Relaxed structures: P-3m1 MgCl2(0001) on P-3m1 ZrS2(0001)

1 cell of MgCl2(0001) on 1 of ZrS2(0001), with [2-1-10] along [11-20]; the film is strained by +1.8% and +1.8% in the plane and −1.0% along its normal. The learned potential PET-MAD placed the film on the substrate, for up to three pairs of terminations. DFT then relaxed up to 6 Å on each side of the interface, with the rest of the substrate held and the rest of the film rigid, and the same atoms of each slab alone.

The interface (8 Cl, 4 Mg, 8 S and 4 Zr atoms), relaxed in r2SCAN+rVV10:
24
Lattice="3.6779 0 0 -1.8389 3.1851 0 0 0 57.6" pbc="T T F"
S 1.838 1.054 7.098
Zr 1.835 3.173 8.537
S 0 2.119 9.97
S 1.839 1.062 12.892
Zr 0 0 14.333
S 0 2.123 15.774
S 1.839 1.062 18.748
Zr 0 0 20.189
S 0 2.123 21.63
S 1.828 1.071 24.57
Zr 3.667 0.007 26.009
S -0.012 2.134 27.443
Cl 1.835 1.074 30.443
Mg -0.006 2.137 31.789
Cl -0.005 0.013 33.133
Cl -0.005 2.154 36.247
Mg -0.005 0.03 37.589
Cl 1.834 1.092 38.932
Cl -0.005 2.154 42.035
Mg -0.005 0.03 43.377
Cl 1.834 1.092 44.72
Cl -0.011 2.15 47.807
Mg -0.013 0.026 49.148
Cl 1.829 1.089 50.502

The slab of P-3m1 ZrS2(0001) alone (8 S and 4 Zr atoms), relaxed in r2SCAN+rVV10:
12
Lattice="3.6779 0 0 -1.8389 3.1851 0 0 0 33.6" pbc="T T F"
S 1.838 1.054 6.633
Zr 1.835 3.173 8.072
S 0 2.119 9.505
S 1.839 1.062 12.428
Zr 0 0 13.868
S 0 2.123 15.309
S 1.839 1.062 18.284
Zr 0 0 19.725
S 0 2.123 21.166
S 1.84 1.068 24.09
Zr 0 0.006 25.529
S 0 2.134 26.966

The strained slab of P-3m1 MgCl2(0001) alone (8 Cl and 4 Mg atoms), relaxed in r2SCAN+rVV10:
12
Lattice="3.6779 0 0 -1.8389 3.1851 0 0 0 33.6" pbc="T T F"
Cl 1.841 1.095 6.76
Mg 0.003 2.159 8.113
Cl 0 0.032 9.455
Cl -0.005 2.154 12.585
Mg -0.005 0.03 13.928
Cl 1.834 1.092 15.27
Cl -0.005 2.154 18.373
Mg -0.005 0.03 19.716
Cl 1.834 1.092 21.058
Cl -0.011 2.15 24.145
Mg -0.013 0.026 25.486
Cl 1.829 1.089 26.84
